Relaxed structures from a DFT study of an adlayer of OH on Al/Co-terminated CoAl(110)

They can include metastable forms and reference structures, such as a clean host or a free molecule. Learned potentials proposed many of the starting structures, and made any amorphous part.

A slab (Al32Co32HO), relaxed in rev-vdW-DF2 with the first 32 atoms held:
66
Lattice="9.8332 0 0 -3.2777 9.2708 0 0 0 22.5" pbc="T T F"
Al 0 0 6
Co 2.458 0 6
Al 4.917 0 6
Co 7.375 0 6
Co -0.819 2.318 6
Al 1.639 2.318 6
Co 4.097 2.318 6
Al 6.555 2.318 6
Al -1.639 4.635 6
Co 0.819 4.635 6
Al 3.278 4.635 6
Co 5.736 4.635 6
Co -2.458 6.953 6
Al 0 6.953 6
Co 2.458 6.953 6
Al 4.917 6.953 6
Co 0.819 1.159 8.007
Al 3.278 1.159 8.007
Co 5.736 1.159 8.007
Al 8.194 1.159 8.007
Al 0 3.477 8.007
Co 2.458 3.477 8.007
Al 4.917 3.477 8.007
Co 7.375 3.477 8.007
Co -0.819 5.794 8.007
Al 1.639 5.794 8.007
Co 4.097 5.794 8.007
Al 6.555 5.794 8.007
Al -1.639 8.112 8.007
Co 0.819 8.112 8.007
Al 3.278 8.112 8.007
Co 5.736 8.112 8.007
Co 2.457 0.004 9.996
Al 4.921 0.007 10.008
Co 7.376 -0.001 10.003
Al 9.831 0 10.018
Al 1.635 2.316 10.004
Co 4.099 2.316 9.99
Al 6.55 2.312 10.008
Co 9.009 2.319 10.003
Co 0.814 4.639 10.047
Al 3.278 4.64 10.004
Co 5.732 4.635 9.996
Al 8.191 4.632 10.018
Co -2.448 6.946 10.013
Al 0.002 6.958 10.018
Co 2.455 6.957 10.003
Al 4.916 6.955 10.018
Co 0.813 1.177 11.94
Co 5.735 1.16 11.943
Co 2.494 3.451 11.895
Co 7.349 3.457 11.918
Co 4.078 5.794 11.939
Co -0.91 5.859 11.934
Co 0.829 8.143 11.918
Co 5.724 8.12 11.942
Al 3.279 1.162 12.147
Al 4.915 3.474 12.147
Al 6.513 5.796 12.131
Al -1.655 8.152 12.131
Al 8.189 1.159 12.155
Al -0.005 3.461 12.156
Al 1.652 5.804 12.157
Al 3.276 8.117 12.155
O 0.304 5.001 13.359
H 0.054 5.178 14.287

A slab (Al32Co32HO), relaxed in rev-vdW-DF2 with the first 32 atoms held:
66
Lattice="9.8332 0 0 -3.2777 9.2708 0 0 0 22.5" pbc="T T F"
Al 0 0 6
Co 2.458 0 6
Al 4.917 0 6
Co 7.375 0 6
Co -0.819 2.318 6
Al 1.639 2.318 6
Co 4.097 2.318 6
Al 6.555 2.318 6
Al -1.639 4.635 6
Co 0.819 4.635 6
Al 3.278 4.635 6
Co 5.736 4.635 6
Co -2.458 6.953 6
Al 0 6.953 6
Co 2.458 6.953 6
Al 4.917 6.953 6
Co 0.819 1.159 8.007
Al 3.278 1.159 8.007
Co 5.736 1.159 8.007
Al 8.194 1.159 8.007
Al 0 3.477 8.007
Co 2.458 3.477 8.007
Al 4.917 3.477 8.007
Co 7.375 3.477 8.007
Co -0.819 5.794 8.007
Al 1.639 5.794 8.007
Co 4.097 5.794 8.007
Al 6.555 5.794 8.007
Al -1.639 8.112 8.007
Co 0.819 8.112 8.007
Al 3.278 8.112 8.007
Co 5.736 8.112 8.007
Co 2.462 0.004 10.005
Co 7.362 0.005 9.993
Al 9.819 0.01 10.021
Al 1.635 2.321 9.99
Co 4.099 2.311 10.001
Al 6.551 2.321 10.009
Co 9.005 2.329 9.994
Al -1.636 4.646 10.046
Al 3.295 4.623 10.02
Co 5.743 4.636 10
Co 0.827 4.654 10.023
Co 2.443 6.94 10.023
Co 7.373 6.949 10.005
Al -0.004 6.956 9.994
Al 4.912 6.956 9.99
Al 1.63 9.264 10.047
Co 0.812 1.227 11.932
Co 2.428 3.414 11.926
Co 7.344 3.455 11.95
Co 4.146 5.843 11.925
Co 5.67 8.097 11.933
Co 5.745 1.195 11.951
Co -0.851 5.94 11.978
Co 0.671 8.093 11.979
Al 8.201 1.154 12.131
Al -0.037 3.511 12.101
Al 4.88 3.502 12.138
Al 1.797 5.683 12.148
Al 3.233 8.135 12.102
Al -1.776 8.21 12.095
Al 3.282 1.145 12.155
Al 6.57 5.793 12.154
O 0.62 6.515 13.3
H 0.541 6.569 14.267

A slab (Al32Co32H4O4), relaxed in rev-vdW-DF2 with the first 32 atoms held:
72
Lattice="9.8332 0 0 -3.2777 9.2708 0 0 0 22.5" pbc="T T F"
Al 0 0 6
Co 2.458 0 6
Al 4.917 0 6
Co 7.375 0 6
Co -0.819 2.318 6
Al 1.639 2.318 6
Co 4.097 2.318 6
Al 6.555 2.318 6
Al -1.639 4.635 6
Co 0.819 4.635 6
Al 3.278 4.635 6
Co 5.736 4.635 6
Co -2.458 6.953 6
Al 0 6.953 6
Co 2.458 6.953 6
Al 4.917 6.953 6
Co 0.819 1.159 8.007
Al 3.278 1.159 8.007
Co 5.736 1.159 8.007
Al 8.194 1.159 8.007
Al 0 3.477 8.007
Co 2.458 3.477 8.007
Al 4.917 3.477 8.007
Co 7.375 3.477 8.007
Co -0.819 5.794 8.007
Al 1.639 5.794 8.007
Co 4.097 5.794 8.007
Al 6.555 5.794 8.007
Al -1.639 8.112 8.007
Co 0.819 8.112 8.007
Al 3.278 8.112 8.007
Co 5.736 8.112 8.007
Al 4.908 0.006 9.985
Al 9.83 0.002 10.005
Co -0.815 2.315 9.99
Al 1.635 2.32 10.005
Al 6.547 2.324 9.985
Co 0.824 4.632 9.99
Al 3.274 4.638 10.005
Al 8.186 4.641 9.985
Al -0.008 6.959 9.985
Co 2.463 6.95 9.99
Al 4.913 6.956 10.005
Co 4.101 9.268 9.99
Co 2.442 0.011 10.068
Co 4.081 2.329 10.068
Co 5.72 4.647 10.068
Co 7.359 6.965 10.068
Co 5.72 1.17 11.885
Co 0.688 1.252 11.896
Co 7.359 3.488 11.885
Co 2.327 3.57 11.896
Co -0.835 5.805 11.885
Co 3.966 5.887 11.896
Co 0.804 8.123 11.885
Co 5.604 8.205 11.896
Al 8.121 1.21 12.117
Al -0.073 3.528 12.117
Al 1.566 5.846 12.117
Al 3.205 8.164 12.117
Al 3.29 1.15 12.232
Al 4.929 3.468 12.232
Al 6.568 5.786 12.232
Al -1.627 8.103 12.232
O 1.845 0.434 13.37
O 3.484 2.752 13.371
O 5.123 5.069 13.37
O 6.762 7.387 13.371
H 1.539 0.651 14.272
H 3.178 2.97 14.272
H 4.817 5.287 14.272
H 6.456 7.605 14.272

A slab (Al32Co32H4O4), relaxed in rev-vdW-DF2 with the first 32 atoms held:
72
Lattice="9.8332 0 0 -3.2777 9.2708 0 0 0 22.5" pbc="T T F"
Al 0 0 6
Co 2.458 0 6
Al 4.917 0 6
Co 7.375 0 6
Co -0.819 2.318 6
Al 1.639 2.318 6
Co 4.097 2.318 6
Al 6.555 2.318 6
Al -1.639 4.635 6
Co 0.819 4.635 6
Al 3.278 4.635 6
Co 5.736 4.635 6
Co -2.458 6.953 6
Al 0 6.953 6
Co 2.458 6.953 6
Al 4.917 6.953 6
Co 0.819 1.159 8.007
Al 3.278 1.159 8.007
Co 5.736 1.159 8.007
Al 8.194 1.159 8.007
Al 0 3.477 8.007
Co 2.458 3.477 8.007
Al 4.917 3.477 8.007
Co 7.375 3.477 8.007
Co -0.819 5.794 8.007
Al 1.639 5.794 8.007
Co 4.097 5.794 8.007
Al 6.555 5.794 8.007
Al -1.639 8.112 8.007
Co 0.819 8.112 8.007
Al 3.278 8.112 8.007
Co 5.736 8.112 8.007
Al 4.914 0.015 10.013
Co 7.386 0.001 10.014
Al 1.635 2.326 9.993
Al 6.546 2.325 9.98
Co 8.998 2.312 10.023
Co 0.815 4.636 9.995
Al 3.262 4.648 9.997
Co 5.73 4.645 10.01
Al 8.174 4.634 10.026
Al -0.008 6.96 9.979
Co 2.45 6.966 9.975
Al 4.912 6.956 9.972
Al -3.268 9.26 10.017
Co 2.449 0.012 10.071
Co 4.081 2.318 10.062
Co 7.367 6.958 10.06
Co 0.733 1.278 11.892
Co 5.706 1.279 11.923
Co 2.312 3.575 11.908
Co -0.803 5.83 11.897
Co 4.059 5.87 11.882
Co 0.791 8.1 11.894
Co 5.596 8.118 11.906
Co 7.186 3.485 11.98
Al 8.254 1.101 12.112
Al -0.105 3.537 12.085
Al 4.769 3.597 12.118
Al 1.617 5.848 12.117
Al 3.193 8.161 12.089
Al 6.539 5.78 12.164
Al -1.652 8.12 12.233
Al 3.303 1.154 12.253
O 7.123 1.919 13.322
O 1.861 0.433 13.384
O 3.495 2.761 13.397
O 6.788 7.328 13.382
H 1.537 0.664 14.275
H 7.044 1.957 14.288
H 3.167 3.063 14.266
H 6.427 7.494 14.274

A slab (Al32Co32H4O4), relaxed in rev-vdW-DF2 with the first 32 atoms held:
72
Lattice="9.8332 0 0 -3.2777 9.2708 0 0 0 22.5" pbc="T T F"
Al 0 0 6
Co 2.458 0 6
Al 4.917 0 6
Co 7.375 0 6
Co -0.819 2.318 6
Al 1.639 2.318 6
Co 4.097 2.318 6
Al 6.555 2.318 6
Al -1.639 4.635 6
Co 0.819 4.635 6
Al 3.278 4.635 6
Co 5.736 4.635 6
Co -2.458 6.953 6
Al 0 6.953 6
Co 2.458 6.953 6
Al 4.917 6.953 6
Co 0.819 1.159 8.007
Al 3.278 1.159 8.007
Co 5.736 1.159 8.007
Al 8.194 1.159 8.007
Al 0 3.477 8.007
Co 2.458 3.477 8.007
Al 4.917 3.477 8.007
Co 7.375 3.477 8.007
Co -0.819 5.794 8.007
Al 1.639 5.794 8.007
Co 4.097 5.794 8.007
Al 6.555 5.794 8.007
Al -1.639 8.112 8.007
Co 0.819 8.112 8.007
Al 3.278 8.112 8.007
Co 5.736 8.112 8.007
Al 4.913 0.007 9.99
Al 9.827 0.002 10.013
Al 1.635 2.323 10.013
Al 6.55 2.331 9.993
Co 9.009 2.321 10.005
Co 0.824 4.634 10
Al 3.27 4.635 9.982
Co 5.728 4.641 9.996
Al 8.18 4.636 9.993
Al -0.007 6.954 9.99
Co 2.454 6.957 10.029
Al 4.915 6.96 9.982
Co 4.1 9.267 10
Co 2.456 0.002 10.077
Co 4.08 2.326 10.059
Co 7.361 6.967 10.059
Co 4.11 5.785 11.844
Co 5.731 1.18 11.873
Co 0.679 1.258 11.894
Co 7.328 3.51 11.94
Co 2.359 3.59 11.915
Co -0.841 5.791 11.873
Co 0.741 8.168 11.888
Co 5.596 8.168 11.915
Al 8.122 1.211 12.136
Al -0.073 3.527 12.136
Al 1.592 5.823 12.134
Al 3.235 8.147 12.134
Al 3.258 1.18 12.232
Al 4.918 3.498 12.166
Al 6.535 5.786 12.165
Al -1.665 8.123 12.232
O 1.818 0.453 13.39
O 3.531 2.747 13.383
O 1.952 7.311 13.378
O 6.781 7.344 13.384
H 1.444 0.718 14.253
H 3.271 3.001 14.289
H 1.615 7.55 14.261
H 6.455 7.505 14.289

A slab (Al32Co32H6O6), relaxed in rev-vdW-DF2 with the first 32 atoms held:
76
Lattice="9.8332 0 0 -3.2777 9.2708 0 0 0 22.5" pbc="T T F"
Al 0 0 6
Co 2.458 0 6
Al 4.917 0 6
Co 7.375 0 6
Co -0.819 2.318 6
Al 1.639 2.318 6
Co 4.097 2.318 6
Al 6.555 2.318 6
Al -1.639 4.635 6
Co 0.819 4.635 6
Al 3.278 4.635 6
Co 5.736 4.635 6
Co -2.458 6.953 6
Al 0 6.953 6
Co 2.458 6.953 6
Al 4.917 6.953 6
Co 0.819 1.159 8.007
Al 3.278 1.159 8.007
Co 5.736 1.159 8.007
Al 8.194 1.159 8.007
Al 0 3.477 8.007
Co 2.458 3.477 8.007
Al 4.917 3.477 8.007
Co 7.375 3.477 8.007
Co -0.819 5.794 8.007
Al 1.639 5.794 8.007
Co 4.097 5.794 8.007
Al 6.555 5.794 8.007
Al -1.639 8.112 8.007
Co 0.819 8.112 8.007
Al 3.278 8.112 8.007
Co 5.736 8.112 8.007
Al 4.91 0.004 9.993
Al 9.829 0.007 9.988
Co -0.821 2.319 9.996
Al 1.631 2.324 10.006
Al 6.551 2.325 9.98
Co 0.818 4.636 9.996
Al 3.27 4.637 9.988
Co 5.725 4.641 10.05
Al 8.185 4.642 9.968
Al -0.008 6.955 9.98
Co 2.462 6.958 10.045
Al 4.918 6.952 9.974
Co 7.366 6.962 10.05
Co 4.094 9.266 10.045
Co 2.446 0.007 10.071
Co 4.086 2.327 10.071
Co 3.986 5.889 11.843
Co 5.609 8.185 11.843
Co 0.649 1.262 11.892
Co 5.624 1.26 11.867
Co 7.346 3.524 11.864
Co 2.304 3.603 11.892
Co -0.874 5.806 11.864
Co 0.687 8.184 11.867
Al 8.107 1.233 12.141
Al -0.096 3.544 12.131
Al 1.54 5.852 12.142
Al 3.198 1.216 12.228
Al 4.873 3.519 12.221
Al 6.542 5.804 12.219
Al -1.693 8.139 12.221
Al 3.195 8.171 12.228
O 6.78 0.45 13.413
O 1.794 0.46 13.406
O 3.442 2.791 13.406
O 5.122 5.08 13.377
O 1.837 7.366 13.413
O 6.751 7.385 13.377
H 6.387 0.807 14.232
H 1.372 7.62 14.233
H 1.395 0.746 14.251
H 3.038 3.072 14.251
H 4.766 5.328 14.252
H 6.397 7.637 14.252

A slab (Al32Co32H6O6), relaxed in rev-vdW-DF2 with the first 32 atoms held:
76
Lattice="9.8332 0 0 -3.2777 9.2708 0 0 0 22.5" pbc="T T F"
Al 0 0 6
Co 2.458 0 6
Al 4.917 0 6
Co 7.375 0 6
Co -0.819 2.318 6
Al 1.639 2.318 6
Co 4.097 2.318 6
Al 6.555 2.318 6
Al -1.639 4.635 6
Co 0.819 4.635 6
Al 3.278 4.635 6
Co 5.736 4.635 6
Co -2.458 6.953 6
Al 0 6.953 6
Co 2.458 6.953 6
Al 4.917 6.953 6
Co 0.819 1.159 8.007
Al 3.278 1.159 8.007
Co 5.736 1.159 8.007
Al 8.194 1.159 8.007
Al 0 3.477 8.007
Co 2.458 3.477 8.007
Al 4.917 3.477 8.007
Co 7.375 3.477 8.007
Co -0.819 5.794 8.007
Al 1.639 5.794 8.007
Co 4.097 5.794 8.007
Al 6.555 5.794 8.007
Al -1.639 8.112 8.007
Co 0.819 8.112 8.007
Al 3.278 8.112 8.007
Co 5.736 8.112 8.007
Al 0.003 0.013 9.976
Al 4.904 0.001 10.022
Co -0.819 2.325 9.979
Al 1.633 2.329 10.001
Al 6.534 2.313 10.007
Co 0.823 4.65 10.006
Al 3.274 4.634 9.991
Al 8.176 4.632 9.96
Al 4.921 6.949 9.984
Al -0.009 6.956 9.979
Co 2.458 6.955 10.037
Co 7.36 6.961 10.046
Co 4.094 9.264 10.01
Co 2.45 0.01 10.06
Co 4.092 2.324 10.082
Co 5.722 4.637 10.063
Co -0.918 5.793 11.833
Co 5.634 8.222 11.838
Co 0.664 1.268 11.884
Co 7.357 3.518 11.883
Co 2.309 3.596 11.892
Co 3.97 5.881 11.856
Co 0.651 8.122 11.896
Co 5.634 1.173 11.96
Al 8.126 1.24 12.049
Al -0.079 3.55 12.108
Al 3.276 8.14 12.138
Al 3.197 1.199 12.208
Al 4.906 3.486 12.234
Al 6.521 5.813 12.238
Al 1.584 5.851 12.207
Al -1.723 8.151 12.2
O 1.802 0.471 13.394
O 3.463 2.781 13.38
O 5.109 5.078 13.381
O 6.732 7.41 13.389
O 6.228 0.017 13.558
O 1.192 7.047 13.613
H 0.343 6.846 14.051
H 2.158 8.997 14.052
H 1.425 0.763 14.247
H 6.328 7.708 14.227
H 3.141 3.031 14.267
H 4.761 5.327 14.258

A slab (Al32Co32H6O6), relaxed in rev-vdW-DF2 with the first 32 atoms held:
76
Lattice="9.8332 0 0 -3.2777 9.2708 0 0 0 22.5" pbc="T T F"
Al 0 0 6
Co 2.458 0 6
Al 4.917 0 6
Co 7.375 0 6
Co -0.819 2.318 6
Al 1.639 2.318 6
Co 4.097 2.318 6
Al 6.555 2.318 6
Al -1.639 4.635 6
Co 0.819 4.635 6
Al 3.278 4.635 6
Co 5.736 4.635 6
Co -2.458 6.953 6
Al 0 6.953 6
Co 2.458 6.953 6
Al 4.917 6.953 6
Co 0.819 1.159 8.007
Al 3.278 1.159 8.007
Co 5.736 1.159 8.007
Al 8.194 1.159 8.007
Al 0 3.477 8.007
Co 2.458 3.477 8.007
Al 4.917 3.477 8.007
Co 7.375 3.477 8.007
Co -0.819 5.794 8.007
Al 1.639 5.794 8.007
Co 4.097 5.794 8.007
Al 6.555 5.794 8.007
Al -1.639 8.112 8.007
Co 0.819 8.112 8.007
Al 3.278 8.112 8.007
Co 5.736 8.112 8.007
Al 0.004 0.028 10.012
Co -0.816 2.319 9.992
Al 1.639 2.345 10.035
Al 6.549 2.316 9.974
Co 0.824 4.638 9.992
Co 5.717 4.634 10.035
Al 8.185 4.631 9.963
Al 3.279 4.662 10.021
Al -0.01 6.945 9.971
Co 2.466 6.963 10.039
Al 4.927 6.976 10
Co 7.357 6.952 10.031
Al 1.63 9.268 9.986
Co 4.097 9.268 10.041
Co 2.437 0 10.054
Co 4.078 2.322 10.058
Co 5.619 1.233 11.86
Co 7.344 3.494 11.861
Co -0.877 5.784 11.858
Co 4.071 5.967 11.904
Co 0.679 8.157 11.859
Co 5.688 8.256 11.9
Co 0.711 1.327 11.957
Co 2.372 3.672 11.962
Al 8.124 1.238 12.121
Al -0.072 3.561 12.1
Al 1.563 5.874 12.108
Al 3.223 1.124 12.165
Al 4.901 3.449 12.164
Al 6.57 5.716 12.161
Al -1.668 8.031 12.16
Al 3.204 8.186 12.209
O 6.776 0.442 13.39
O 1.826 7.356 13.387
O 3.637 3.457 13.54
O 5.296 5.747 13.521
O 6.905 8.057 13.534
O 1.97 1.127 13.553
H 1.997 1.969 14.05
H 5.38 6.58 14.027
H -2.873 8.903 14.023
H 3.691 4.289 14.051
H 6.41 0.747 14.243
H 1.385 7.553 14.236

A slab (Al32Co32H6O6), relaxed in rev-vdW-DF2 with the first 32 atoms held:
76
Lattice="9.8332 0 0 -3.2777 9.2708 0 0 0 22.5" pbc="T T F"
Al 0 0 6
Co 2.458 0 6
Al 4.917 0 6
Co 7.375 0 6
Co -0.819 2.318 6
Al 1.639 2.318 6
Co 4.097 2.318 6
Al 6.555 2.318 6
Al -1.639 4.635 6
Co 0.819 4.635 6
Al 3.278 4.635 6
Co 5.736 4.635 6
Co -2.458 6.953 6
Al 0 6.953 6
Co 2.458 6.953 6
Al 4.917 6.953 6
Co 0.819 1.159 8.007
Al 3.278 1.159 8.007
Co 5.736 1.159 8.007
Al 8.194 1.159 8.007
Al 0 3.477 8.007
Co 2.458 3.477 8.007
Al 4.917 3.477 8.007
Co 7.375 3.477 8.007
Co -0.819 5.794 8.007
Al 1.639 5.794 8.007
Co 4.097 5.794 8.007
Al 6.555 5.794 8.007
Al -1.639 8.112 8.007
Co 0.819 8.112 8.007
Al 3.278 8.112 8.007
Co 5.736 8.112 8.007
Al -0.001 0 9.969
Al 4.911 0.011 9.987
Co -0.813 2.33 10.005
Al 1.64 2.324 9.996
Al 6.54 2.328 10.035
Co 0.81 4.629 10.006
Al 3.269 4.641 9.992
Al 8.182 4.637 9.987
Al -0.01 6.96 9.961
Co 2.461 6.964 10.006
Al 4.912 6.95 9.996
Co 4.088 9.261 10.004
Co 2.443 0.012 10.05
Co 4.096 2.326 10.076
Co 5.728 4.634 10.076
Co 7.358 6.963 10.051
Co -0.866 5.867 11.844
Co 0.736 8.131 11.844
Co 5.615 1.141 11.941
Co 0.674 1.231 11.85
Co 2.32 3.593 11.886
Co 7.351 3.596 11.941
Co 3.942 5.886 11.885
Co 5.619 8.225 11.851
Al 8.116 1.214 12.005
Al 1.54 5.865 12.1
Al 3.191 1.202 12.196
Al -0.028 3.507 12.198
Al 4.91 3.481 12.229
Al 6.487 5.861 12.197
Al 3.24 8.128 12.199
Al -1.661 8.127 12.256
O 1.813 0.456 13.393
O 3.466 2.774 13.379
O 5.097 5.079 13.38
O 6.728 7.411 13.393
O 6.152 0.018 13.612
O 8.588 3.46 13.611
H -1.359 4.3 14.096
H 2.043 9.113 14.093
H 1.409 0.747 14.233
H 6.321 7.692 14.235
H 3.131 3.024 14.262
H 4.745 5.314 14.26

A slab (Al32Co32H8O8), relaxed in rev-vdW-DF2 with the first 32 atoms held:
80
Lattice="9.8332 0 0 -3.2777 9.2708 0 0 0 22.5" pbc="T T F"
Al 0 0 6
Co 2.458 0 6
Al 4.917 0 6
Co 7.375 0 6
Co -0.819 2.318 6
Al 1.639 2.318 6
Co 4.097 2.318 6
Al 6.555 2.318 6
Al -1.639 4.635 6
Co 0.819 4.635 6
Al 3.278 4.635 6
Co 5.736 4.635 6
Co -2.458 6.953 6
Al 0 6.953 6
Co 2.458 6.953 6
Al 4.917 6.953 6
Co 0.819 1.159 8.007
Al 3.278 1.159 8.007
Co 5.736 1.159 8.007
Al 8.194 1.159 8.007
Al 0 3.477 8.007
Co 2.458 3.477 8.007
Al 4.917 3.477 8.007
Co 7.375 3.477 8.007
Co -0.819 5.794 8.007
Al 1.639 5.794 8.007
Co 4.097 5.794 8.007
Al 6.555 5.794 8.007
Al -1.639 8.112 8.007
Co 0.819 8.112 8.007
Al 3.278 8.112 8.007
Co 5.736 8.112 8.007
Al 0.005 0.027 10.002
Al 1.644 2.345 10.002
Co 4.085 2.314 10.029
Al 6.55 2.31 9.968
Co 5.724 4.632 10.029
Al 8.189 4.628 9.968
Al 3.282 4.663 10.002
Al -0.006 6.945 9.968
Co 7.363 6.949 10.029
Al 4.921 6.98 10.002
Co -0.831 9.267 10.029
Al 1.633 9.263 9.968
Co 7.375 0.005 10.051
Co -0.82 2.323 10.051
Co 0.819 4.641 10.051
Co 2.458 6.958 10.051
Co 5.581 1.234 11.832
Co 7.22 3.552 11.832
Co -0.974 5.869 11.832
Co 0.664 8.187 11.832
Co 0.748 1.334 11.899
Co 2.387 3.651 11.899
Co 4.026 5.969 11.899
Co 5.665 8.287 11.899
Al 3.206 1.145 12.147
Al 4.845 3.462 12.147
Al 6.484 5.78 12.147
Al -1.71 8.098 12.147
Al 8.105 1.243 12.201
Al -0.09 3.561 12.201
Al 1.55 5.879 12.201
Al 3.188 8.196 12.201
O 6.704 0.46 13.394
O 8.343 2.778 13.394
O 0.149 5.096 13.394
O 1.788 7.414 13.394
O 1.973 1.138 13.556
O 3.612 3.456 13.556
O 5.25 5.774 13.556
O 6.889 8.091 13.556
H 2.025 2 14.017
H 3.664 4.318 14.016
H 5.302 6.636 14.017
H -2.892 8.954 14.016
H 6.263 0.736 14.221
H 7.902 3.053 14.221
H -0.292 5.372 14.22
H 1.348 7.689 14.221

A slab (Al32Co32H8O8), relaxed in rev-vdW-DF2 with the first 32 atoms held:
80
Lattice="9.8332 0 0 -3.2777 9.2708 0 0 0 22.5" pbc="T T F"
Al 0 0 6
Co 2.458 0 6
Al 4.917 0 6
Co 7.375 0 6
Co -0.819 2.318 6
Al 1.639 2.318 6
Co 4.097 2.318 6
Al 6.555 2.318 6
Al -1.639 4.635 6
Co 0.819 4.635 6
Al 3.278 4.635 6
Co 5.736 4.635 6
Co -2.458 6.953 6
Al 0 6.953 6
Co 2.458 6.953 6
Al 4.917 6.953 6
Co 0.819 1.159 8.007
Al 3.278 1.159 8.007
Co 5.736 1.159 8.007
Al 8.194 1.159 8.007
Al 0 3.477 8.007
Co 2.458 3.477 8.007
Al 4.917 3.477 8.007
Co 7.375 3.477 8.007
Co -0.819 5.794 8.007
Al 1.639 5.794 8.007
Co 4.097 5.794 8.007
Al 6.555 5.794 8.007
Al -1.639 8.112 8.007
Co 0.819 8.112 8.007
Al 3.278 8.112 8.007
Co 5.736 8.112 8.007
Al 4.912 0.003 9.976
Al 9.829 0.003 9.976
Al 1.634 2.321 9.976
Al 6.551 2.321 9.976
Al 3.273 4.639 9.976
Al 8.19 4.639 9.976
Al -0.005 6.956 9.976
Al 4.912 6.956 9.976
Co 2.451 0.005 10.05
Co 7.368 0.005 10.051
Co 4.09 2.323 10.051
Co 9.007 2.323 10.051
Co 0.812 4.64 10.05
Co 5.729 4.64 10.05
Co 2.451 6.958 10.051
Co 7.368 6.958 10.051
Co 0.661 1.271 11.841
Co 5.578 1.271 11.841
Co 2.299 3.589 11.841
Co 7.216 3.589 11.841
Co -0.978 5.906 11.841
Co 3.939 5.906 11.841
Co 0.66 8.224 11.841
Co 5.577 8.224 11.841
Al 3.165 1.239 12.223
Al 8.082 1.238 12.223
Al -0.113 3.556 12.223
Al 4.804 3.556 12.223
Al 1.526 5.874 12.223
Al 6.443 5.874 12.223
Al -1.752 8.192 12.223
Al 3.165 8.192 12.223
O 1.79 0.473 13.423
O 6.707 0.474 13.422
O 3.428 2.791 13.422
O 8.345 2.792 13.422
O 0.152 5.109 13.422
O 5.067 5.108 13.422
O 1.789 7.426 13.422
O 6.706 7.426 13.422
H 1.319 0.806 14.212
H 6.236 0.81 14.211
H 2.956 3.123 14.211
H 7.874 3.126 14.211
H -0.319 5.445 14.211
H 4.596 5.442 14.211
H 1.319 7.76 14.211
H 6.236 7.758 14.212

A slab (Al32Co32H8O8), relaxed in rev-vdW-DF2 with the first 32 atoms held:
80
Lattice="9.8332 0 0 -3.2777 9.2708 0 0 0 22.5" pbc="T T F"
Al 0 0 6
Co 2.458 0 6
Al 4.917 0 6
Co 7.375 0 6
Co -0.819 2.318 6
Al 1.639 2.318 6
Co 4.097 2.318 6
Al 6.555 2.318 6
Al -1.639 4.635 6
Co 0.819 4.635 6
Al 3.278 4.635 6
Co 5.736 4.635 6
Co -2.458 6.953 6
Al 0 6.953 6
Co 2.458 6.953 6
Al 4.917 6.953 6
Co 0.819 1.159 8.007
Al 3.278 1.159 8.007
Co 5.736 1.159 8.007
Al 8.194 1.159 8.007
Al 0 3.477 8.007
Co 2.458 3.477 8.007
Al 4.917 3.477 8.007
Co 7.375 3.477 8.007
Co -0.819 5.794 8.007
Al 1.639 5.794 8.007
Co 4.097 5.794 8.007
Al 6.555 5.794 8.007
Al -1.639 8.112 8.007
Co 0.819 8.112 8.007
Al 3.278 8.112 8.007
Co 5.736 8.112 8.007
Al 0.012 0.036 10.002
Co 7.38 0.021 10.025
Co -0.814 2.339 10.025
Co 4.079 2.305 10.025
Al 6.526 2.294 10.002
Al 1.651 2.354 10.002
Co 5.718 4.623 10.025
Al 8.164 4.612 10.002
Co 0.825 4.657 10.025
Al 3.29 4.671 10.002
Al -0.03 6.93 10.002
Co 7.357 6.941 10.025
Co 2.464 6.974 10.025
Al 4.929 6.989 10.002
Al 1.609 9.248 10.002
Co -0.838 9.259 10.025
Co 5.526 1.144 11.905
Co 0.763 1.362 11.905
Co 7.165 3.462 11.905
Co 2.402 3.68 11.905
Co -1.029 5.78 11.905
Co 4.041 5.997 11.905
Co 0.609 8.098 11.905
Co 5.68 8.315 11.905
Al 3.175 1.099 12.117
Al 8.217 1.276 12.117
Al 4.814 3.416 12.117
Al 0.022 3.594 12.117
Al 6.452 5.734 12.117
Al 1.661 5.912 12.117
Al -1.742 8.052 12.117
Al 3.3 8.229 12.117
O 6.034 0.017 13.543
O 1.994 1.259 13.543
O 7.672 2.336 13.543
O 3.634 3.577 13.543
O -0.522 4.653 13.543
O 5.272 5.894 13.543
O 1.117 6.971 13.543
O 6.912 8.212 13.543
H 1.712 0.488 14.078
H 6.666 0.539 14.079
H 3.353 2.806 14.079
H 8.304 2.859 14.078
H 4.99 5.124 14.078
H 0.111 5.175 14.079
H 6.631 7.442 14.079
H 1.749 7.494 14.078
